Relaxed surfaces of PbMg5Ag12Ge6Se24 (C2)

Miller indices refer to the conventional cell with roughly a = 18.9 Å, b = 11.5 Å, c = 11.9 Å, beta = 108.4°. A slab's termination, or an adsorbate's site, needn't be the most stable one. Unless it was free, the lattice is the bulk crystal's, which may come from another functional.

A (11-2) slab (24 Ag, 12 Ge, 10 Mg, 2 Pb and 48 Se atoms), relaxed in r2SCAN with the first 33 atoms held:
96
Lattice="11.1506 0 0 -4.0525 21.1712 0 0 0 25.1145" pbc="T T F"
Se 5.167 20.799 10.694
Ag 3.03 0.644 11.147
Ag 6.877 11.197 11.138
Ag 0.629 14.64 11.098
Ag 5.447 18.201 11.133
Ag 8.159 4.154 11.161
Ag 2.008 7.845 11.291
Se 4.402 6.803 11.517
Se -0.465 3.611 11.694
Se -1.81 10.512 11.702
Se 3.109 14.129 11.717
Se -3.163 17.655 11.68
Se 5.569 0.028 11.754
Ag 9.237 7.916 12.354
Ag 4.284 4.277 12.466
Ag 7.713 15.097 12.525
Ag 1.488 18.639 12.533
Ag 10.479 1.09 12.561
Ag 2.711 11.561 12.553
Se -0.929 14.354 13.2
Se 5.28 11.206 13.253
Se 3.96 17.912 13.322
Se 1.733 0.255 13.379
Se 6.76 3.744 13.356
Se 0.505 7.31 13.386
Mg 6.483 1.229 13.839
Mg -1.114 11.852 13.803
Mg 3.846 15.396 13.829
Mg -2.425 18.881 13.823
Mg 0.284 4.784 13.872
Pb 5.136 8.352 13.86
Se 2.612 3.858 14.516
Se 7.753 7.286 14.521
Se 5.29 6.289 7.775
Se 0.378 2.62 7.964
Se -1.092 9.707 7.951
Se 3.818 13.259 7.969
Se -2.434 16.782 7.951
Se 2.483 20.237 8.009
Pb 6.726 20.915 8.288
Ag 9.159 2.926 8.498
Mg -1.101 7.524 9.141
Mg 3.748 11.064 9.128
Se -0.329 13.238 9.09
Mg -2.494 14.577 9.127
Se 4.621 16.765 9.09
Mg 2.409 17.988 9.14
Se -1.798 20.321 9.15
Mg 4.949 4.325 9.214
Se 1.094 6.239 9.19
Se 5.935 9.769 9.151
Se 6.877 2.601 9.321
Ge 5.835 7.486 9.678
Ge 0.971 3.99 9.833
Ge -0.462 10.985 9.757
Ge 4.5 14.507 9.781
Ge -1.76 18.029 9.767
Ge 7.035 0.251 9.914
Se 3.115 3.123 10.381
Se 8.025 6.668 10.386
Se 1.762 10.283 10.469
Se 6.697 13.768 10.486
Se 0.422 17.267 10.506
Se 8.778 0.315 14.532
Se -0.122 17.953 14.535
Se 1.15 10.867 14.644
Se 6.179 14.652 14.677
Ge -0.15 15.624 15.082
Ge 7.629 4.997 15.203
Ge 6.106 12.317 15.156
Ge 4.863 19.169 15.164
Ge 2.526 1.521 15.259
Ge 1.123 8.561 15.342
Se 8.263 11.325 15.638
Se 2.055 14.79 15.614
Se 4.774 0.69 15.691
Se 9.771 4.084 15.759
Se 7.088 18.715 15.802
Ag 10.477 1.28 16.101
Ag 4.139 5.143 16.078
Se 3.224 7.7 16.12
Ag 2.716 12.25 16.084
Ag 7.663 16.219 16.088
Ag 1.414 19.288 16.078
Ag 8.86 8.772 16.243
Ag -2.069 13.37 16.743
Ag 2.861 16.838 16.739
Ag 5.603 2.738 16.805
Ag -0.729 6.223 16.851
Ag 4.167 9.864 16.85
Se 6.418 5.047 17.242
Se -1.217 15.621 17.196
Se 3.692 19.106 17.238
Se 1.492 1.423 17.294
Se 5 12.161 17.252
Se -0.049 8.549 17.41

A (11-2) slab (24 Ag, 12 Ge, 10 Mg, 2 Pb and 48 Se atoms), relaxed in r2SCAN with the first 36 atoms held:
96
Lattice="11.1506 0 0 -4.0525 21.1712 0 0 0 24.4676" pbc="T T F"
Ag 1.713 2.883 10.491
Ag 6.616 6.326 10.451
Ag 0.284 9.887 10.486
Ag 4.965 13.501 10.5
Ag -1.057 17.011 10.514
Ag 3.943 20.702 10.644
Se 6.337 19.66 10.87
Se 2.824 9.341 11.033
Se 1.469 16.469 11.047
Se 4.177 2.198 11.055
Se 9.096 5.815 11.07
Se 7.504 12.885 11.107
Ag 0.021 20.773 11.707
Ag 6.218 17.135 11.819
Ag 8.698 3.247 11.907
Ag 2.549 6.783 11.878
Ag 7.475 10.325 11.886
Ag 1.263 13.948 11.914
Se 0.116 2.892 12.606
Se 5.058 6.04 12.553
Se -1.204 9.598 12.675
Se 3.667 13.112 12.733
Se -2.456 16.602 12.709
Se 2.439 20.167 12.739
Pb 11.123 0.038 13.213
Mg 4.874 3.538 13.156
Mg -1.317 7.082 13.182
Mg 3.563 10.567 13.176
Mg 8.417 14.086 13.192
Mg 2.219 17.641 13.226
Se 5.845 9.648 13.94
Se -0.434 13.185 13.911
Se 4.547 16.715 13.87
Se -1.463 20.143 13.874
Se 7.139 2.606 13.981
Se 1.001 6.333 14.014
Se 7.209 18.994 7.185
Se 4.901 1.371 7.309
Se 9.822 4.919 7.332
Se 3.575 8.458 7.313
Se 2.117 15.539 7.336
Se 8.527 11.947 7.421
Pb 1.59 12.785 7.564
Mg 7.071 16.824 8.434
Mg 0.834 20.301 8.425
Se 0.776 1.383 8.519
Mg 9.758 2.695 8.452
Se 5.663 4.908 8.458
Mg 3.502 6.254 8.479
Se -0.55 8.445 8.467
Mg 8.406 9.721 8.542
Se 4.206 12.018 8.506
Se -1.936 15.464 8.571
Se 3.041 19.08 8.586
Ge -3.372 20.251 9.025
Ge 5.536 2.646 9.108
Ge -0.658 6.184 9.133
Ge 4.232 9.74 9.11
Ge 2.875 16.788 9.126
Ge -2.087 13.213 9.277
Se 5.073 15.985 9.738
Se 7.765 1.968 9.824
Se 1.541 5.447 9.848
Se -1.171 19.516 9.756
Se 6.407 8.951 9.883
Se 0.13 12.533 10.008
Ge 5.849 7.297 14.441
Ge 0.934 3.99 14.509
Ge -0.403 10.868 14.52
Ge 4.514 14.404 14.543
Ge -1.636 17.87 14.551
Ge 7.091 0.285 14.676
Se 3.097 3.017 14.995
Se 8.062 6.491 14.979
Se 1.815 10.059 15.05
Se 6.712 13.564 15.1
Se 0.554 17.06 15.154
Ag 1.128 14.464 15.443
Ag 6.058 18.047 15.42
Ag 8.71 3.94 15.452
Ag 7.38 10.973 15.471
Se 5.124 20.578 15.485
Ag 3.671 0.466 15.598
Ag 2.565 7.532 15.61
Ag 8.84 8.534 16.131
Ag 10.154 1.555 16.212
Ag 3.995 4.998 16.156
Ag 2.621 12.105 16.168
Ag 7.522 15.638 16.175
Ag 1.189 19.19 16.263
Se -0.158 3.852 16.615
Se 4.875 7.253 16.626
Se -1.489 10.811 16.638
Se 3.408 14.401 16.647
Se -2.821 17.939 16.613
Se 5.926 0.351 16.762

A (310) slab (24 Ag, 12 Ge, 10 Mg, 2 Pb and 48 Se atoms), relaxed in r2SCAN with the first 34 atoms held:
96
Lattice="12.053 0 0 2.9871 19.5564 0 0 0 25.028" pbc="T T F"
Se 4.67 9.528 10.549
Se 7.581 15.97 10.517
Se 1.715 3.023 10.591
Mg 6.038 7.462 11.227
Mg 3.039 0.903 11.253
Pb 9.066 0.973 11.29
Mg 12.11 7.457 11.254
Mg 3.027 13.942 11.302
Mg 9.009 13.961 11.282
Se 4.445 5.505 11.72
Se 10.42 5.559 11.727
Se 4.391 18.527 11.733
Se 7.465 11.939 11.751
Se 10.363 18.221 11.783
Se 13.44 12.071 11.957
Ag 8.994 9.859 12.466
Ag 12.083 3.644 12.572
Ag 3.035 10.069 12.621
Ag 12.125 16.328 12.562
Ag 6.031 16.575 12.646
Ag 6.049 3.551 12.751
Se 1.484 7.976 13.34
Se 4.364 1.569 13.372
Se 7.341 7.958 13.394
Se 10.334 14.506 13.43
Se 4.395 14.565 13.385
Se 10.641 1.654 13.654
Ag 9.129 19.273 13.842
Ag 3.039 5.921 13.875
Ag 9.066 6.043 13.939
Ag 6.047 12.534 13.871
Ag 3.019 19.009 13.956
Ag 11.99 12.591 14.153
Se 10.756 10.301 14.465
Se 4.012 17.321 7.716
Se 3.891 4.322 7.763
Se 7.005 10.883 7.821
Se 9.968 17.36 7.814
Se 9.982 4.167 7.89
Se 12.956 10.875 7.908
Ag 11.989 5.511 8.33
Ag 5.897 5.701 8.261
Ag 2.902 12.243 8.325
Ag 5.978 18.723 8.266
Ag 8.985 12.288 8.379
Ag 5.641 2.795 8.85
Ag 5.734 15.84 8.811
Se 10.707 0.149 9.044
Ag 2.66 9.385 9.005
Ag 8.782 9.457 8.995
Ag 11.803 16.188 8.995
Ag 11.682 2.569 9.131
Se 7.756 6.992 9.294
Se 1.733 6.856 9.361
Se 4.763 13.389 9.448
Se 4.808 0.327 9.481
Se 10.846 13.493 9.492
Ge 3.046 17.975 9.8
Ge 3.034 4.9 9.899
Ge 9.016 5.016 9.868
Ge 6.044 11.41 9.923
Ge 9.036 17.795 9.854
Ge 12.09 11.514 10.043
Se 7.508 3.31 10.521
Se 10.788 9.551 10.539
Se 13.819 16.045 10.477
Se 4.679 10.441 14.647
Se 13.732 16.853 14.59
Se 7.747 17.002 14.633
Se 1.621 3.921 14.706
Se 7.729 3.873 14.743
Ge 12.13 8.486 15.233
Ge 2.913 1.985 15.252
Ge 6.031 8.556 15.311
Ge 3.055 14.99 15.324
Ge 8.946 14.996 15.334
Ge 9.201 2.073 15.469
Se 7.977 0.018 15.817
Se 4.558 6.8 15.942
Se 10.665 6.755 15.917
Se 7.611 13.146 15.891
Mg 5.606 17.397 15.873
Se 1.612 0.188 15.995
Mg 5.618 4.532 15.977
Mg 2.593 10.925 15.97
Mg 11.719 17.093 16.025
Mg 11.612 4.429 16.09
Se 13.671 13.268 16.052
Ag 5.919 1.1 16.624
Pb 9.368 11.075 16.85
Se 4.164 2.753 17.142
Se 7.354 9.13 17.113
Se 13.297 9.163 17.106
Se 4.314 15.681 17.124
Se 10.203 15.557 17.204
Se 10.265 2.748 17.386

A (110) slab (24 Ag, 12 Ge, 10 Mg, 2 Pb and 48 Se atoms), relaxed in r2SCAN with the first 53 atoms held:
96
Lattice="11.1506 0 0 -3.2289 11.6124 0 0 0 33.6292" pbc="T T F"
Se 5.058 2.947 11.727
Se 3.531 8.601 11.765
Ag 1.055 9.629 11.907
Ag 2.549 3.859 12.146
Se -0.617 7.577 12.323
Se 1.001 1.718 12.568
Mg 9.834 2.776 12.931
Mg 8.206 8.532 12.924
Se 8.061 0.932 13.239
Se 6.543 6.588 13.261
Ge 5.843 1.732 13.616
Ge 4.348 7.411 13.667
Se 1.173 11.49 13.86
Se 2.824 5.637 14.169
Ag 0.284 6.355 14.458
Ag 2.008 0.493 14.731
Se 9.947 4.227 15.048
Se -2.724 9.969 15.058
Ag 6.008 11.155 15.212
Ag 7.475 5.237 15.408
Se 4.525 8.914 15.48
Se 5.845 3.083 15.589
Mg 3.563 4.145 16.136
Pb 1.907 9.94 16.203
Se 1.829 2.288 16.617
Se 0.003 7.776 16.677
Ge -0.409 3.047 16.952
Ge -2.128 8.729 17.009
Se 9.341 1.158 17.346
Se 7.504 6.956 17.46
Ag 6.877 1.945 17.756
Ag 4.965 7.756 17.789
Se 3.667 5.549 18.305
Se 5.28 0.003 18.592
Ag 2.711 0.785 18.645
Se -0.434 4.493 18.833
Ag 1.263 6.629 18.754
Se -2.077 10.237 18.866
Mg 8.417 5.508 19.381
Mg 6.808 11.362 19.401
Se 6.732 3.619 19.821
Se 5.056 9.499 19.759
Ge 4.525 4.406 20.216
Ge 2.89 10.303 20.362
Se 3.109 2.56 20.68
Se 1.469 8.413 20.734
Ag 0.629 3.33 20.909
Ag -1.057 9.116 21.025
Se 10.222 1.283 21.468
Se 8.694 6.936 21.507
Ag 6.218 7.964 21.649
Ag 7.713 2.195 21.888
Se 4.547 5.912 22.065
Se 4.31 3.12 7.749
Se 2.651 8.883 7.824
Ge 6.329 4.307 8.263
Ge 4.66 10.086 8.319
Se -1.404 7.019 8.465
Se 0.18 1.27 8.593
Ag 1.924 3.14 8.708
Ag 0.25 8.961 8.76
Se 7.124 0.655 9.05
Se 5.606 6.517 8.965
Ag 9.123 2.27 9.491
Ag 7.64 8.128 9.501
Mg 4.747 1.441 9.589
Mg 3.201 7.154 9.586
Se -0.109 11.156 10.091
Se 1.557 5.277 10.151
Ge -0.656 6.079 10.447
Ge 0.931 0.337 10.582
Ag 6.425 5.122 11.007
Se 9.003 4.318 11.079
Se 7.363 10.136 11.122
Ag 4.753 10.894 11.099
Se 6.233 0.02 22.325
Mg 4.084 1.35 22.755
Mg 2.417 7.136 22.786
Se -1.107 11.128 22.827
Se 0.569 5.201 22.901
Ge 7.756 11.606 23.31
Ge 9.439 5.756 23.407
Se 6.307 9.75 23.639
Se 7.873 4.034 23.826
Ag -1.034 9.042 24.145
Ag 5.193 4.517 24.186
Ag 0.55 3.205 24.349
Ag 3.799 10.474 24.599
Mg 8.436 1.854 24.939
Se 4.527 2.217 25.14
Se 3.021 8.033 25.144
Se -0.29 1.129 25.412
Se -1.686 7.027 25.414
Se 4.915 6.721 25.807
Se 6.372 0.962 26.087
Pb 7.008 8.539 26.073
